Relaxed surfaces of Sc6Si7Ir8Ni8 (Fm-3m)

Miller indices refer to the conventional cell with roughly a = 11.7 Å. A slab's termination, or an adsorbate's site, needn't be the most stable one. Unless it was free, the lattice is the bulk crystal's, which may come from another functional.

A (111) slab with Si3 beyond the crystal's formula (Ir16Ni16Sc12Si17), relaxed in r2SCAN:
61
Lattice="8.2699 0 0 -4.135 7.1619 0 0 0 28.4047" pbc="T T F"
Si 2.045 1.181 7.661
Si 6.225 1.181 7.661
Si 4.135 4.801 7.661
Ir 0 0 8.295
Ni 4.135 0.734 8.526
Ni 2.703 3.214 8.526
Ni 5.567 3.214 8.526
Sc 0 2.771 8.824
Sc -1.736 5.777 8.824
Sc 1.736 5.777 8.824
Ir 2.027 1.17 10.056
Ir 6.243 1.17 10.056
Ir 4.135 4.822 10.056
Ni 0 4.775 10.696
Si 0 0 10.775
Si 4.135 0.001 10.828
Ni 4.135 2.387 10.829
Si 2.068 3.581 10.828
Si 6.202 3.581 10.828
Ir 0 2.334 11.648
Ir -2.114 5.995 11.648
Ir 2.114 5.995 11.648
Sc 2.436 1.406 12.847
Sc 5.834 1.406 12.847
Sc 4.135 4.349 12.847
Ni -1.363 3.988 13.078
Ni 1.363 3.988 13.078
Ni 0 6.349 13.078
Ir 0 0 13.268
Si 0 2.387 14.202
Si -2.067 5.968 14.202
Si 2.067 5.968 14.202
Ir 0 4.775 15.136
Ni 1.363 0.787 15.326
Ni 6.907 0.787 15.326
Ni 4.135 5.588 15.326
Sc 4.135 0.426 15.558
Sc 2.436 3.368 15.558
Sc 5.834 3.368 15.558
Ir 0 2.441 16.757
Ir -2.021 5.942 16.757
Ir 2.021 5.942 16.757
Si 2.068 1.194 17.577
Si 6.202 1.194 17.577
Ni 4.135 2.387 17.576
Si 0 4.775 17.63
Si 4.135 4.774 17.577
Ni 0 0 17.709
Ir -2.027 3.604 18.349
Ir 2.027 3.604 18.349
Ir 0 7.115 18.349
Sc 0 2.004 19.58
Sc -2.399 6.16 19.58
Sc 2.399 6.16 19.58
Ni 2.703 1.561 19.879
Ni 5.567 1.561 19.879
Ni 4.135 4.041 19.879
Ir 0 4.775 20.11
Si -2.045 3.594 20.743
Si 2.045 3.594 20.743
Si 0 7.136 20.743

A (111) slab with Ni2Si3 beyond the crystal's formula (Ir16Ni18Sc12Si17), relaxed in r2SCAN:
63
Lattice="8.2699 0 0 -4.135 7.1619 0 0 0 30.2167" pbc="T T F"
Ni 0 4.775 7.868
Si -2.016 3.611 8.511
Si 2.016 3.611 8.511
Si 0 7.102 8.511
Ir 4.135 2.387 9.151
Ni 0 3.026 9.494
Ni -1.514 5.649 9.494
Ni 1.514 5.649 9.494
Sc 1.756 1.014 9.754
Sc 6.514 1.014 9.754
Sc 4.135 5.134 9.754
Ir 4.135 0.059 10.943
Ir 2.118 3.552 10.943
Ir 6.152 3.552 10.943
Ni 0 0 11.65
Si 0 2.378 11.745
Si 4.135 2.387 11.654
Si -2.076 5.973 11.745
Si 2.076 5.973 11.745
Ni 0 4.775 11.756
Ir 2.119 1.223 12.554
Ir 6.151 1.223 12.554
Ir 4.135 4.715 12.554
Sc -1.708 3.789 13.737
Sc 1.708 3.789 13.737
Sc 0 6.747 13.737
Ni 0 1.579 13.988
Ni -2.768 6.372 13.988
Ni 2.768 6.372 13.988
Ir 4.135 2.387 14.176
Si 2.067 1.194 15.108
Si 6.202 1.194 15.108
Si 4.135 4.775 15.108
Ir 0 0 16.04
Ni 4.135 0.808 16.229
Ni 2.768 3.177 16.229
Ni 5.502 3.177 16.229
Sc 0 2.803 16.48
Sc -1.708 5.761 16.48
Sc 1.708 5.761 16.48
Ir 2.016 1.164 17.663
Ir 6.254 1.164 17.663
Ir 4.135 4.834 17.663
Si 4.135 0.009 18.472
Si 2.076 3.576 18.472
Si 6.194 3.576 18.472
Ni 0 4.775 18.461
Si 0 0 18.563
Ni 4.135 2.387 18.566
Ir 0 2.329 19.274
Ir -2.118 5.998 19.274
Ir 2.118 5.998 19.274
Sc 2.379 1.373 20.463
Sc 5.891 1.373 20.463
Sc 4.135 4.415 20.463
Ni -1.514 3.9 20.722
Ni 1.514 3.9 20.722
Ni 0 6.523 20.722
Ir 0 0 21.066
Si 0 2.447 21.706
Si -2.016 5.939 21.706
Si 2.016 5.939 21.706
Ni 0 4.775 22.349

A (111) slab with Ni8Si4 beyond the crystal's formula (Ir16Ni24Sc12Si18), relaxed in r2SCAN:
70
Lattice="8.2699 0 0 -4.135 7.1619 0 0 0 30.0515" pbc="T T F"
Ni 2.062 1.191 7.872
Ni 6.208 1.191 7.872
Ni 4.135 4.781 7.872
Ni 4.135 2.387 8.245
Ni 0 4.775 8.222
Si 0 0 8.297
Si -2.042 3.596 8.339
Si 2.042 3.596 8.339
Si 0 7.133 8.339
Ir 0 2.322 9.056
Ir -2.124 6.001 9.056
Ir 2.124 6.001 9.056
Sc 2.428 1.402 10.283
Sc 5.842 1.402 10.283
Sc 4.135 4.359 10.283
Ni -1.371 3.983 10.547
Ni 1.371 3.983 10.547
Ni 0 6.357 10.547
Ir 0 0 10.747
Si 0 2.382 11.632
Si -2.072 5.971 11.632
Si 2.072 5.971 11.632
Ir 0 4.775 12.568
Ni 1.388 0.801 12.774
Ni 6.882 0.801 12.774
Ni 4.135 5.559 12.774
Sc 4.135 0.398 13.055
Sc 2.412 3.382 13.055
Sc 5.858 3.382 13.055
Ir 0 2.442 14.209
Ir -2.02 5.941 14.209
Ir 2.02 5.941 14.209
Ni 0 0 15.036
Si 2.067 1.194 15.026
Si 6.202 1.194 15.026
Ni 4.135 2.387 15.016
Si 0 4.775 15.026
Si 4.135 4.775 15.026
Ir -2.02 3.608 15.843
Ir 2.02 3.608 15.843
Ir 0 7.107 15.843
Sc 0 1.99 16.997
Sc -2.412 6.167 16.997
Sc 2.412 6.167 16.997
Ni 2.747 1.586 17.277
Ni 5.523 1.586 17.277
Ni 4.135 3.99 17.277
Ir 0 4.775 17.484
Si 4.135 0.005 18.42
Si 2.072 3.578 18.42
Si 6.198 3.578 18.42
Ir 4.135 2.387 19.305
Ni 0 3.192 19.505
Ni -1.371 5.566 19.505
Ni 1.371 5.566 19.505
Sc 1.707 0.986 19.768
Sc 6.562 0.986 19.768
Sc 4.135 5.19 19.768
Ir 4.135 0.066 20.996
Ir 2.124 3.548 20.996
Ir 6.145 3.548 20.996
Si 0 2.416 21.713
Si -2.042 5.954 21.713
Si 2.042 5.954 21.713
Ni 0 0 21.806
Si 4.135 2.387 21.754
Ni 0 4.775 21.83
Ni 2.073 1.197 22.179
Ni 6.197 1.197 22.179
Ni 4.135 4.769 22.179

A (111) slab with Sc2Si3 beyond the crystal's formula (Ir16Ni16Sc14Si17), relaxed in r2SCAN:
63
Lattice="8.2699 0 0 -4.135 7.1619 0 0 0 30.2167" pbc="T T F"
Sc 0 4.775 7.427
Si 4.135 0.087 8.503
Si 2.143 3.537 8.503
Si 6.127 3.537 8.503
Ir 4.135 2.387 9.198
Ni 0 3.117 9.413
Ni -1.435 5.603 9.413
Ni 1.435 5.603 9.413
Sc 1.739 1.004 9.77
Sc 6.531 1.004 9.77
Sc 4.135 5.154 9.77
Ir 4.135 0.042 10.93
Ir 2.104 3.56 10.93
Ir 6.166 3.56 10.93
Ni 0 0 11.59
Si 4.135 2.387 11.669
Ni 0 4.775 11.736
Si 0 2.394 11.756
Si -2.062 5.965 11.756
Si 2.062 5.965 11.756
Ir 2.114 1.221 12.549
Ir 6.155 1.221 12.549
Ir 4.135 4.72 12.549
Sc -1.706 3.79 13.745
Sc 1.706 3.79 13.745
Sc 0 6.745 13.745
Ni 0 1.579 13.987
Ni -2.768 6.372 13.987
Ni 2.768 6.372 13.987
Ir 4.135 2.387 14.172
Si 2.067 1.194 15.108
Si 6.202 1.194 15.108
Si 4.135 4.775 15.108
Ir 0 0 16.045
Ni 4.135 0.808 16.23
Ni 2.768 3.177 16.23
Ni 5.502 3.177 16.23
Sc 0 2.805 16.472
Sc -1.706 5.76 16.472
Sc 1.706 5.76 16.472
Ir 2.02 1.167 17.667
Ir 6.249 1.167 17.667
Ir 4.135 4.829 17.667
Si 0 0 18.548
Si -2.062 3.584 18.461
Si 2.062 3.584 18.461
Ni 0 4.775 18.481
Si 0 7.155 18.461
Ni 4.135 2.387 18.626
Ir 0 2.345 19.287
Ir -2.104 5.989 19.287
Ir 2.104 5.989 19.287
Sc 2.396 1.383 20.447
Sc 5.874 1.383 20.447
Sc 4.135 4.395 20.447
Ni -1.435 3.946 20.804
Ni 1.435 3.946 20.804
Ni 0 6.432 20.804
Ir 0 0 21.018
Si 0 2.3 21.713
Si -2.143 6.012 21.713
Si 2.143 6.012 21.713
Sc 0 4.775 22.789

A (111) slab with Si4 beyond the crystal's formula (Ir32Ni32Sc24Si32), relaxed in r2SCAN:
120
Lattice="8.2699 0 0 0 14.3239 0 0 0 28.4047" pbc="T T F"
Si 6.23 1.213 7.663
Si 4.174 4.835 7.674
Si 2.088 8.335 7.665
Si 6.185 8.344 7.658
Si 8.257 11.922 7.657
Ir 4.139 7.17 8.29
Ir 8.095 14.219 8.319
Ni 5.552 3.22 8.515
Ni 0.004 7.877 8.529
Ni 1.422 10.359 8.532
Ni 6.826 10.367 8.543
Ni 4.154 0.867 8.659
Ni 2.828 3.191 8.666
Sc 0.056 2.683 8.825
Sc 1.745 5.776 8.85
Sc 6.567 5.786 8.829
Sc 4.13 9.94 8.82
Sc 5.86 12.939 8.849
Sc 2.324 13.011 8.819
Ir 2.004 1.157 9.916
Ir 6.234 1.22 10.084
Ir 4.171 4.839 10.062
Ir 2.114 8.329 10.061
Ir 6.159 8.327 10.052
Ir 0.001 11.948 10.086
Ni 0 4.773 10.685
Ni 4.122 11.932 10.682
Ni 4.109 2.404 10.805
Si 2.038 3.586 10.846
Si 6.214 3.593 10.825
Si 0.007 7.156 10.838
Si 4.139 7.171 10.787
Ni 0 9.521 10.848
Si 2.065 10.739 10.828
Si 6.197 10.741 10.836
Si 0 14.321 10.763
Si 4.114 14.301 10.84
Ir 0.005 2.33 11.643
Ir 2.124 5.984 11.647
Ir 4.135 9.503 11.647
Ir 2.018 13.159 11.635
Ir 6.239 13.172 11.631
Ir 6.163 5.998 11.658
Sc 2.415 1.395 12.764
Sc 6.562 8.562 12.837
Sc 5.839 1.409 12.856
Sc 4.141 4.359 12.853
Sc 1.706 8.571 12.851
Sc 0.005 11.508 12.856
Ni 1.372 3.977 13.086
Ni 6.9 3.973 13.083
Ni 0.006 6.35 13.082
Ni 2.759 11.154 13.087
Ni 5.501 11.16 13.078
Ni 4.133 13.52 13.083
Ir 4.133 7.167 13.274
Ir 8.268 14.318 13.265
Si 0.008 2.377 14.204
Si 2.067 5.968 14.202
Si 6.202 5.968 14.202
Si 4.127 9.56 14.201
Si 2.067 13.13 14.202
Si 6.202 13.13 14.202
Ir 0.002 4.769 15.131
Ir 4.137 11.942 15.14
Ni 1.376 0.783 15.317
Ni 6.904 0.777 15.327
Ni 4.129 5.587 15.323
Ni 2.763 7.96 15.319
Ni 5.505 7.963 15.321
Ni 0.002 12.74 15.322
Sc 4.13 0.429 15.549
Sc 6.566 10.528 15.548
Sc 2.429 3.365 15.553
Sc 5.843 3.374 15.568
Sc 8.264 7.578 15.552
Sc 1.72 10.541 15.641
Ir 6.242 5.938 16.747
Ir 0 2.434 16.757
Ir 2.011 5.952 16.758
Ir 4.13 9.607 16.761
Ir 2.117 13.102 16.769
Ir 6.166 13.089 16.774
Si 2.07 1.198 17.577
Si 6.208 1.196 17.568
Ni 4.135 2.416 17.557
Si 4.128 4.781 17.567
Si 8.265 4.766 17.618
Si 6.191 8.343 17.58
Si 2.097 8.35 17.559
Ni 0.026 9.533 17.6
Si 4.135 11.939 17.642
Si 0.021 11.96 17.564
Ni 0.013 0.004 17.722
Ni 4.135 7.164 17.719
Ir 2.021 3.607 18.344
Ir 8.234 7.097 18.343
Ir 6.171 10.716 18.321
Ir 4.134 14.313 18.319
Ir 6.245 3.609 18.352
Ir 2.131 10.78 18.488
Sc 0.005 1.996 19.585
Sc 2.39 6.161 19.555
Sc 5.838 6.15 19.576
Sc 4.079 9.254 19.58
Sc 1.811 13.25 19.586
Sc 6.544 13.321 19.555
Ni 1.307 8.745 19.739
Ni 8.251 11.069 19.746
Ni 2.713 1.578 19.873
Ni 5.579 1.569 19.862
Ni 4.131 4.06 19.875
Ni 6.853 8.717 19.89
Ir 8.266 4.766 20.115
Ir 4.31 12.041 20.085
Si 4.148 0.015 20.748
Si 2.047 3.602 20.74
Si 6.219 3.592 20.747
Si 8.231 7.102 20.73
Si 6.175 10.723 20.741

A (111) slab with Ir2Si6 beyond the crystal's formula (Ir34Ni32Sc24Si34), relaxed in r2SCAN:
124
Lattice="8.2699 0 0 0 14.3239 0 0 0 30.2167" pbc="T T F"
Ir 0 4.781 7.755
Si 1.995 3.634 8.477
Si 6.275 3.634 8.477
Si 0 7.073 8.487
Si 4.135 0.043 8.551
Si 2.045 10.714 8.56
Si 6.225 10.714 8.56
Ir 4.135 2.418 9.152
Ir 0 9.518 9.179
Ni 4.135 10.282 9.433
Ni 2.71 12.759 9.426
Ni 5.56 12.759 9.426
Ni 0 2.981 9.522
Ni 1.551 5.672 9.531
Ni 6.719 5.672 9.531
Sc 1.758 1.004 9.741
Sc 6.512 1.004 9.741
Sc 0 12.295 9.721
Sc 4.135 5.153 9.774
Sc 2.401 8.174 9.761
Sc 5.869 8.174 9.761
Ir 2.12 3.547 10.932
Ir 6.15 3.547 10.932
Ir 0 7.222 10.941
Ir 4.135 0.047 10.952
Ir 2.025 10.721 10.96
Ir 6.245 10.721 10.96
Ni 0 14.293 11.616
Si 0 2.349 11.744
Si 4.135 2.388 11.652
Ni 0 4.77 11.739
Ni 4.135 7.193 11.671
Si 0 9.547 11.672
Si 4.135 9.561 11.738
Ni 4.135 11.939 11.735
Si 2.066 13.125 11.727
Si 6.204 13.125 11.727
Si 2.089 5.986 11.753
Si 6.181 5.986 11.753
Ir 2.114 1.214 12.546
Ir 6.156 1.214 12.546
Ir 4.135 4.718 12.555
Ir 2.012 8.393 12.564
Ir 6.258 8.393 12.564
Ir 0 11.874 12.557
Sc 1.71 3.782 13.722
Sc 6.56 3.782 13.722
Sc 0 6.75 13.729
Sc 4.135 13.903 13.748
Sc 2.431 10.958 13.755
Sc 5.839 10.958 13.755
Ni 0 1.575 13.99
Ni 2.765 6.368 13.988
Ni 5.505 6.368 13.988
Ni 4.135 8.749 13.986
Ni 1.368 13.537 13.987
Ni 6.902 13.537 13.987
Ir 4.135 2.383 14.169
Ir 0 9.553 14.184
Si 2.067 1.194 15.108
Si 6.202 1.194 15.108
Si 4.135 4.769 15.11
Si 2.067 8.356 15.108
Si 6.202 8.356 15.108
Si 0 11.942 15.106
Ir 0 0.004 16.047
Ir 4.135 7.159 16.033
Ni 4.135 0.812 16.226
Ni 2.767 3.174 16.23
Ni 5.503 3.174 16.23
Ni 0 7.963 16.231
Ni 1.37 10.344 16.229
Ni 6.9 10.344 16.229
Sc 0 2.808 16.468
Sc 1.704 5.753 16.462
Sc 6.566 5.753 16.462
Sc 4.135 9.962 16.488
Sc 2.425 12.929 16.495
Sc 5.845 12.929 16.495
Ir 2.021 1.173 17.671
Ir 6.249 1.173 17.671
Ir 4.135 4.837 17.66
Ir 2.123 8.319 17.652
Ir 6.147 8.319 17.652
Ir 0 11.994 17.661
Si 4.135 0.038 18.473
Si 2.069 3.586 18.49
Si 6.2 3.586 18.49
Ni 0 4.772 18.482
Si 0 7.151 18.479
Si 4.135 7.164 18.545
Ni 0 9.519 18.545
Si 2.046 10.726 18.464
Si 6.224 10.726 18.464
Ni 4.135 11.941 18.478
Si 0 -0.001 18.564
Ni 4.135 2.418 18.601
Ir 0 2.341 19.264
Ir 2.11 5.99 19.256
Ir 6.16 5.99 19.256
Ir 4.135 9.489 19.275
Ir 2.015 13.165 19.285
Ir 6.255 13.165 19.285
Sc 0 11.558 20.442
Sc 2.377 1.383 20.476
Sc 5.893 1.383 20.476
Sc 4.135 4.417 20.496
Sc 1.734 8.537 20.456
Sc 6.536 8.537 20.456
Ni 2.584 11.039 20.686
Ni 5.686 11.039 20.686
Ni 4.135 13.731 20.695
Ni 1.425 3.952 20.791
Ni 6.845 3.952 20.791
Ni 0 6.429 20.784
Ir 4.135 7.193 21.038
Ir 0 14.293 21.065
Si 0 2.344 21.666
Si 2.09 5.997 21.656
Si 6.18 5.997 21.656
Si 4.135 9.638 21.73
Si 2.14 13.077 21.74
Si 6.13 13.077 21.74
Ir 4.135 11.93 22.462

A (111) slab with Sc2Si beyond the crystal's formula (Ir16Ni16Sc14Si15), relaxed in r2SCAN:
61
Lattice="8.2699 0 0 -4.135 7.1619 0 0 0 28.4047" pbc="T T F"
Sc 6.174 1.21 7.212
Si 2.058 1.167 7.659
Si 4.153 4.796 7.659
Ir -4.073 7.126 8.258
Ni 2.777 3.171 8.535
Ni 4.107 0.669 8.564
Ni 5.609 3.271 8.564
Sc -1.711 5.763 8.814
Sc 0.052 2.777 8.887
Sc 1.756 5.729 8.887
Ir 6.257 1.162 9.907
Ir 2.021 1.176 10.084
Ir 4.127 4.824 10.084
Ni 0.005 4.771 10.727
Si 8.243 0.016 10.754
Ni 4.165 2.37 10.786
Si -2.059 3.583 10.841
Si 0.002 7.153 10.841
Si 2.085 3.571 10.851
Ir -2.124 6.001 11.649
Ir -0.017 2.334 11.653
Ir 2.105 6.009 11.653
Sc 5.849 1.397 12.778
Sc 2.438 1.409 12.857
Sc 4.134 4.346 12.857
Ni -1.369 3.993 13.088
Ni 1.374 3.981 13.083
Ni -0.008 6.351 13.088
Ir 8.264 0.003 13.262
Si 0 2.387 14.202
Si -2.067 5.968 14.202
Si 2.067 5.968 14.202
Ir 0.006 4.771 15.143
Ni 1.369 0.782 15.317
Ni 6.896 0.794 15.322
Ni 4.142 5.585 15.317
Sc 4.136 0.429 15.548
Sc 5.832 3.366 15.548
Sc 2.421 3.377 15.626
Ir 0.017 2.44 16.752
Ir -2.011 5.935 16.755
Ir 2.03 5.927 16.752
Si 2.059 1.191 17.564
Si 6.185 1.204 17.554
Ni 4.105 2.405 17.619
Si 4.133 4.783 17.564
Ni 8.264 0.003 17.678
Si 0.027 4.759 17.651
Ir -2.021 3.598 18.32
Ir 0.008 7.113 18.32
Ir 2.013 3.613 18.498
Sc -0.052 1.998 19.518
Sc 2.379 6.208 19.518
Sc -2.424 6.174 19.59
Ni 2.661 1.504 19.841
Ni 4.163 4.106 19.841
Ni 5.493 1.603 19.869
Ir -0.062 4.81 20.147
Si -2.058 3.607 20.745
Si -0.018 7.14 20.745
Sc 2.096 3.564 21.192

A (111) slab with Ir6Ni8Sc6Si7 beyond the crystal's formula (Ir30Ni32Sc24Si28), relaxed in r2SCAN:
114
Lattice="8.2699 0 0 0 14.3239 0 0 0 28.4047" pbc="T T F"
Si 2.047 1.142 7.678
Si 6.223 1.142 7.678
Si 0 11.971 7.672
Ir 0 14.322 8.289
Ni 4.135 0.71 8.538
Ni 2.786 3.141 8.663
Ni 5.484 3.141 8.663
Ni 0 8.125 8.729
Ni 1.334 10.341 8.683
Ni 6.936 10.341 8.683
Sc 0 2.793 8.829
Sc 2.412 12.901 8.849
Sc 5.858 12.901 8.849
Sc 1.916 5.901 8.908
Sc 6.354 5.901 8.908
Sc 4.135 9.712 8.921
Ir 4.135 4.809 9.965
Ir 2.089 8.361 10
Ir 6.181 8.361 10
Ir 2.027 1.141 10.061
Ir 6.243 1.141 10.061
Ir 0 12.021 10.07
Ni 0 4.797 10.635
Si 4.135 7.164 10.583
Ni 4.135 11.92 10.697
Si 0 0.008 10.798
Ni 4.135 2.346 10.806
Si 2.039 3.603 10.846
Si 6.231 3.603 10.846
Si 0 7.123 10.862
Ni 0 9.611 10.872
Si 2.101 10.764 10.879
Si 6.169 10.764 10.879
Si 4.135 14.296 10.852
Ir 0 2.357 11.62
Ir 2.125 6.013 11.618
Ir 6.145 6.013 11.618
Ir 4.135 9.458 11.652
Ir 2.025 13.152 11.664
Ir 6.245 13.152 11.664
Sc 2.427 1.407 12.846
Sc 5.843 1.407 12.846
Sc 4.135 4.357 12.786
Sc 1.705 8.558 12.826
Sc 6.565 8.558 12.826
Sc 0 11.522 12.855
Ni 1.367 4.009 13.082
Ni 6.903 4.009 13.082
Ni 0 6.356 13.084
Ni 2.768 11.122 13.098
Ni 5.502 11.122 13.098
Ni 4.135 13.517 13.101
Ir 4.135 7.14 13.243
Ir 0 0.022 13.271
Si 0 2.411 14.189
Si 2.067 5.968 14.202
Si 6.202 5.968 14.202
Si 4.135 9.526 14.216
Si 2.067 13.13 14.202
Si 6.202 13.13 14.202
Ir 4.135 11.915 15.134
Ir 0 4.796 15.162
Ni 1.367 0.814 15.307
Ni 6.903 0.814 15.307
Ni 4.135 5.581 15.321
Ni 2.768 7.928 15.323
Ni 5.502 7.928 15.323
Ni 0 12.743 15.303
Sc 4.135 0.414 15.549
Sc 2.43 3.379 15.578
Sc 5.84 3.379 15.578
Sc 0 7.579 15.619
Sc 1.708 10.529 15.559
Sc 6.562 10.529 15.559
Ir 2.11 13.108 16.74
Ir 6.16 13.108 16.74
Ir 0 2.479 16.753
Ir 2.01 5.923 16.786
Ir 6.26 5.923 16.786
Ir 4.135 9.579 16.785
Si 2.034 1.172 17.526
Si 6.235 1.172 17.526
Ni 4.135 2.326 17.533
Si 4.135 4.814 17.543
Si 2.096 8.334 17.558
Si 6.174 8.334 17.558
Ni 0 9.591 17.599
Si 4.135 11.928 17.607
Si 0 11.964 17.553
Ni 0 0.017 17.708
Si 0 4.773 17.822
Ni 4.135 7.139 17.77
Ir 2.108 10.795 18.343
Ir 6.162 10.795 18.343
Ir 4.135 14.24 18.335
Ir 2.046 3.576 18.404
Ir 6.224 3.576 18.404
Ir 0 7.128 18.44
Sc 0 2.225 19.484
Sc 2.219 6.035 19.497
Sc 6.051 6.035 19.497
Sc 4.135 9.144 19.575
Sc 1.723 13.359 19.556
Sc 6.547 13.359 19.556
Ni 2.801 1.595 19.722
Ni 5.469 1.595 19.722
Ni 4.135 3.812 19.676
Ni 1.349 8.796 19.742
Ni 6.921 8.796 19.742
Ni 0 11.227 19.867
Ir 4.135 11.938 20.116
Si 2.088 10.794 20.726
Si 6.182 10.794 20.726
Si 4.135 14.29 20.733
